Relaxed crystal structures

Ti2VC3 (Immm), relaxed in r2SCAN:
{"group": "Immm", "cell": {"a": 3.013, "b": 4.258, "c": 9.053}, "sites": [["Ti", "4i", 0, 0, 0.3328], ["V", "2a", 0, 0, 0], ["C", "2d", 0.5, 0, 0.5], ["C", "4j", 0.5, 0, 0.1627]]}

Ti8C3N2 (C2/m), relaxed in r2SCAN:
{"group": "C2/m", "cell": {"a": 10.485, "b": 6.056, "c": 5.248, "beta": 110.13}, "sites": [["Ti", "4i", 0.1207, 0, 0.742], ["Ti", "4i", 0.375, 0, 0.2726], ["Ti", "8j", 0.125, 0.241, 0.2652], ["C", "2a", 0, 0, 0], ["C", "4h", 0, 0.2522, 0.5], ["N", "4i", 0.2515, 0, 0.5077]]}

Ti4Ta2C5 (C2/m), relaxed in r2SCAN:
{"group": "C2/m", "cell": {"a": 5.374, "b": 9.313, "c": 5.345, "beta": 109.67}, "sites": [["Ti", "8j", 0.239, 0.1778, 0.247], ["Ta", "4i", 0.236, 0, 0.7651], ["C", "2a", 0, 0, 0], ["C", "4g", 0, 0.3323, 0], ["C", "4h", 0, 0.1684, 0.5]]}

Ti2TaC3 (Immm), relaxed in r2SCAN:
{"group": "Immm", "cell": {"a": 3.097, "b": 4.375, "c": 9.281}, "sites": [["Ti", "4i", 0, 0, 0.3322], ["Ta", "2a", 0, 0, 0], ["C", "2d", 0.5, 0, 0.5], ["C", "4j", 0.5, 0, 0.1682]]}

HfTiCN (R3m), relaxed in r2SCAN:
{"group": "R3m", "cell": {"a": 3.146, "c": 15.363}, "sites": [["Hf", "3a", 0, 0, 0], ["Ti", "3a", 0, 0, 0.4978], ["C", "3a", 0, 0, 0.7535], ["N", "3a", 0, 0, 0.2466]]}

Zr2Ti2C3 (C2/m), relaxed in r2SCAN:
{"group": "C2/m", "cell": {"a": 10.86, "b": 3.256, "c": 5.478, "beta": 104.39}, "sites": [["Zr", "4i", 0.3814, 0, 0.1364], ["Ti", "4i", 0.1438, 0, 0.3528], ["C", "2a", 0, 0, 0], ["C", "4i", 0.2504, 0, 0.7373]]}

Ti6C5 (C2/m), relaxed in r2SCAN:
{"group": "C2/m", "cell": {"a": 5.317, "b": 9.181, "c": 5.313, "beta": 109.61}, "sites": [["Ti", "8j", 0.2389, 0.1755, 0.2455], ["Ti", "4i", 0.237, 0, 0.7637], ["C", "2a", 0, 0, 0], ["C", "4g", 0, 0.3333, 0], ["C", "4h", 0, 0.1667, 0.5]]}

Ti2VC3 (P-3m1), relaxed in r2SCAN:
{"group": "P-3m1", "cell": {"a": 3.012, "c": 7.392}, "sites": [["V", "1a", 0, 0, 0], ["Ti", "2d", "1/3", "2/3", 0.3298], ["C", "1b", 0, 0, 0.5], ["C", "2d", "1/3", "2/3", 0.8412]]}

Ti8C3N2 (R-3m), relaxed in r2SCAN:
{"group": "R-3m", "cell": {"a": 6.057, "c": 14.659}, "sites": [["Ti", "6c", 0, 0, 0.246], ["Ti", "18h", 0.504, 0.496, 0.2462], ["C", "9d", 0.5, 0, 0.5], ["N", "3a", 0, 0, 0], ["N", "3b", 0, 0, 0.5]]}
